Relaxed surfaces of BaSc2Se4 (Pnma)

Miller indices refer to the conventional cell with roughly a = 12.2 Å, b = 4.0 Å, c = 14.4 Å. A slab's termination, or an adsorbate's site, needn't be the most stable one. Unless it was free, the lattice is the bulk crystal's, which may come from another functional.

A (100) slab (4 Ba, 8 Sc and 16 Se atoms), relaxed in r2SCAN:
28
Lattice="4.0089 0 0 0 14.5478 0 0 0 28.001" pbc="T T F"
Ba 1.002 4.73 8.242
Se 3.007 2.326 8.443
Se 3.007 7.03 9.258
Se 1.002 13.44 9.706
Sc 1.002 1.449 10.105
Sc 1.002 8.683 10.185
Se 3.007 10.358 10.551
Se 1.002 4.181 11.308
Sc 3.007 13.015 11.394
Se 3.007 1.079 11.922
Sc 3.007 5.791 12.049
Se 1.002 7.592 12.493
Se 1.002 12.374 13.36
Ba 3.007 9.776 13.887
Ba 1.002 2.502 14.114
Se 3.007 5.1 14.641
Se 3.007 0.318 15.508
Sc 1.002 13.065 15.952
Se 1.002 8.352 16.079
Sc 1.002 5.741 16.607
Se 3.007 11.455 16.693
Se 1.002 3.084 17.45
Sc 3.007 1.409 17.816
Sc 3.007 8.723 17.896
Se 3.007 6.166 18.295
Se 1.002 14.304 18.743
Se 1.002 9.6 19.558
Ba 3.007 12.004 19.759

A (001) slab (4 Ba, 8 Sc and 16 Se atoms), relaxed in r2SCAN:
28
Lattice="4.0089 0 0 0 12.4746 0 0 0 29.3617" pbc="T T F"
Se 1.002 6.387 8.015
Se 3.007 9.887 8.844
Ba 1.002 3.407 9.039
Sc 3.007 7.205 9.513
Se 3.007 0.907 9.627
Sc 1.002 11.393 9.569
Se 3.007 4.823 10.909
Se 1.002 7.787 11.459
Se 1.002 11.48 12.144
Sc 3.007 0.826 12.454
Sc 1.002 5.436 12.616
Se 1.002 2.57 13.101
Ba 3.007 9.224 13.505
Se 3.007 5.991 14.337
Se 3.007 12.228 15.024
Ba 3.007 2.987 15.856
Se 1.002 8.808 16.261
Sc 1.002 11.673 16.746
Sc 3.007 7.063 16.908
Se 1.002 5.242 17.218
Se 1.002 1.549 17.903
Se 3.007 11.06 18.452
Se 3.007 7.145 19.734
Sc 3.007 0.968 19.848
Sc 1.002 5.155 19.793
Ba 1.002 9.644 20.323
Se 3.007 3.65 20.518
Se 1.002 0.15 21.346

A (101) slab (8 Ba, 16 Sc and 32 Se atoms), relaxed in r2SCAN with the first 32 atoms held:
56
Lattice="4.0089 0 0 0 19.1639 0 0 0 35.6553" pbc="T T F"
Se 1.002 3.349 12.491
Sc 1.002 0.701 13.339
Se 1.002 9.733 13.441
Ba 3.007 15.193 14.047
Se 3.007 6.266 14.419
Sc 3.007 11.262 14.48
Se 1.002 17.669 14.852
Se 3.007 1.495 15.008
Sc 1.002 7.902 15.381
Se 1.002 12.898 15.442
Ba 1.002 3.971 15.814
Se 3.007 9.431 16.419
Sc 3.007 18.463 16.522
Se 3.007 15.815 17.37
Se 1.002 6.66 17.868
Sc 1.002 14.097 17.992
Se 1.002 0 18.286
Se 3.007 3.348 18.311
Se 3.007 12.412 18.755
Ba 1.002 9.849 18.99
Sc 3.007 5.783 19.471
Sc 1.002 2.337 19.859
Ba 3.007 17.435 20.341
Se 1.002 14.872 20.576
Se 1.002 4.772 21.019
Se 3.007 8.12 21.045
Sc 3.007 13.188 21.339
Se 3.007 1.46 21.463
Se 1.002 11.469 21.961
Sc 1.002 8.822 22.808
Se 1.002 17.853 22.911
Ba 3.007 4.149 23.517
Se 3.007 7.716 8.082
Se 1.002 17.905 8.473
Sc 1.002 6.178 8.749
Se 3.007 14.355 8.877
Se 3.007 4.247 9.192
Ba 1.002 1.663 9.581
Sc 3.007 16.901 9.83
Sc 1.002 13.758 10.467
Ba 3.007 9.259 10.942
Se 1.002 6.762 11.266
Se 3.007 0.086 11.594
Se 1.002 15.997 11.64
Sc 3.007 5.003 11.885
Se 3.007 12.427 11.924
Sc 3.007 0.251 24.082
Se 3.007 9.859 24.236
Se 3.007 14.273 24.165
Se 1.002 6.742 24.629
Se 1.002 1.878 24.797
Sc 1.002 16.211 24.805
Ba 1.002 11.984 25.318
Se 3.007 17.457 25.984
Sc 3.007 8.127 26.112
Se 1.002 9.264 27.351

A (111) slab (12 Ba, 24 Sc and 48 Se atoms), relaxed in r2SCAN:
84
Lattice="13.103 0 0 1.2266 15.0401 0 0 0 26.9314" pbc="T T F"
Se 3.758 12.862 7.92
Se 7.509 1.366 8.187
Se 8.309 8.48 8.219
Se 1.446 9.606 8.437
Se 1.247 2.457 8.583
Sc 2.464 14.934 8.753
Ba 5.905 6.536 8.957
Ba 6.453 14.304 9.092
Sc 9.407 0.068 9.184
Se 11.83 7.043 9.153
Se 8.518 4.805 9.507
Se 13.19 14.32 9.464
Sc 8.33 10.542 9.614
Sc 3.418 10.762 9.602
Se 9.487 12.93 9.823
Ba 11.723 3.935 9.961
Se 4.696 3.633 10.079
Sc 1.049 7.642 10.18
Ba 12.417 11.221 10.217
Sc 9.519 7.151 10.321
Sc 7.197 2.756 10.548
Se 6.059 11.116 10.557
Se 2.53 0.052 10.951
Sc 2.311 2.723 10.99
Se 3.583 8.332 10.953
Se 9.48 1.406 11.292
Se 1.249 5.252 11.505
Se 9.711 9.621 11.497
Se 2.297 11.785 11.702
Se 7.095 7.341 11.884
Se 6.085 0.47 11.967
Sc 1.288 14.304 12.154
Se 13.201 8.79 12.309
Se 13.075 1.905 12.406
Ba 4.386 5.623 12.65
Se 10.568 5.909 12.665
Sc 9.594 14.254 12.679
Sc 7.305 9.78 12.97
Ba 5.202 13.12 12.99
Se 12.126 13.308 13.114
Se 7.222 3.805 13.164
Sc 2.514 9.557 13.233
Sc 13.042 6.452 13.699
Se 3.43 2.701 13.818
Se 8.335 12.203 13.767
Ba 10.354 2.889 13.942
Sc 8.251 6.229 13.961
Sc 5.962 1.754 14.253
Se 4.988 10.1 14.266
Ba 11.17 10.386 14.281
Se 2.481 14.103 14.526
Se 2.355 7.218 14.622
Sc 1.165 1.705 14.777
Se 8.245 0.499 14.964
Se 8.461 8.667 15.047
Se 13.259 4.224 15.23
Se 5.845 6.388 15.434
Se 1.205 10.757 15.426
Se 6.076 14.603 15.64
Sc 13.245 13.286 15.941
Se 11.8 0.916 15.98
Se 11.973 7.676 15.978
Se 9.497 4.892 16.375
Sc 8.359 13.253 16.383
Sc 6.037 8.858 16.611
Ba 3.139 4.787 16.714
Sc 1.405 8.367 16.751
Se 10.86 12.375 16.852
Ba 3.833 12.073 16.971
Se 6.069 3.078 17.108
Sc 12.138 5.247 17.329
Sc 7.226 5.467 17.317
Se 7.038 11.204 17.424
Se 2.366 1.688 17.467
Sc 4.923 0.901 17.747
Ba 9.103 1.704 17.84
Se 3.726 8.965 17.779
Ba 9.651 9.473 17.974
Sc 13.092 1.075 18.178
Se 1.206 13.552 18.349
Se 1.007 6.403 18.495
Se 7.247 7.529 18.712
Se 8.047 14.643 18.744
Se 11.798 3.147 19.011

A (100) slab (12 Ba, 24 Sc and 48 Se atoms), relaxed in r2SCAN:
84
Lattice="12.0268 0 0 0 14.5478 0 0 0 28.5483" pbc="T T F"
Ba 11.054 13.609 7.84
Ba 4.73 4.666 8.492
Ba 9.27 4.696 8.496
Se 10.98 2.011 8.599
Se 3.042 2.061 8.642
Se 7.032 2.37 8.709
Se 7.021 6.921 9.537
Se 2.985 7.029 9.622
Se 11.044 7.029 9.616
Se 5.015 13.361 10.003
Se 8.988 13.401 10.019
Se 1.024 13.462 10.051
Sc 4.995 1.404 10.332
Sc 1.091 1.641 10.341
Sc 8.951 1.484 10.424
Sc 1.006 8.636 10.487
Sc 4.993 8.614 10.471
Sc 9.036 8.612 10.478
Se 7.019 10.311 10.825
Se 11.019 10.39 10.78
Se 3.01 10.348 10.863
Se 1.001 4.159 11.494
Se 4.993 4.12 11.563
Se 9.048 4.123 11.555
Sc 6.945 12.925 11.743
Sc 3.066 12.959 11.748
Sc 11.033 12.992 11.859
Se 3.015 1.039 12.189
Se 6.998 1.007 12.2
Se 11.02 1.078 12.173
Sc 2.979 5.772 12.207
Sc 7.005 5.76 12.208
Sc 11.066 5.779 12.212
Se 5.022 7.532 12.779
Se 9.02 7.531 12.783
Se 0.997 7.56 12.803
Se 1.007 12.349 13.655
Se 5.012 12.332 13.675
Se 9.015 12.346 13.653
Ba 3.009 9.719 14.167
Ba 7.025 9.715 14.168
Ba 11.021 9.748 14.196
Ba 5.001 2.441 14.38
Ba 9.018 2.445 14.382
Ba 1.006 2.474 14.352
Se 3.012 5.072 14.896
Se 7.015 5.058 14.874
Se 11.02 5.075 14.893
Se 11.03 0.286 15.745
Se 3.006 0.257 15.765
Se 7.005 0.258 15.769
Se 5.029 8.281 16.348
Sc 5.022 13.034 16.341
Sc 9.048 13.046 16.341
Sc 0.961 13.053 16.336
Se 9.012 8.313 16.359
Se 1.006 8.352 16.375
Sc 0.993 5.718 16.689
Sc 5.082 5.652 16.805
Sc 8.961 5.685 16.801
Se 2.979 11.397 16.993
Se 7.034 11.394 16.986
Se 11.026 11.433 17.054
Se 5.008 3.038 17.723
Se 9.017 3.074 17.686
Se 1.008 3.116 17.769
Sc 2.991 1.338 18.07
Sc 7.034 1.34 18.077
Sc 11.021 1.362 18.061
Sc 3.076 8.758 18.124
Sc 7.031 8.678 18.216
Sc 10.936 8.915 18.208
Se 3.039 6.127 18.529
Se 7.012 6.087 18.545
Se 11.002 6.188 18.497
Se 0.982 14.303 18.932
Se 9.041 14.303 18.927
Se 5.006 14.194 19.011
Se 4.994 9.644 19.839
Se 1.047 9.284 19.949
Se 8.985 9.335 19.906
Ba 7.297 11.94 20.057
Ba 2.757 11.97 20.052
Ba 0.973 6.335 20.709
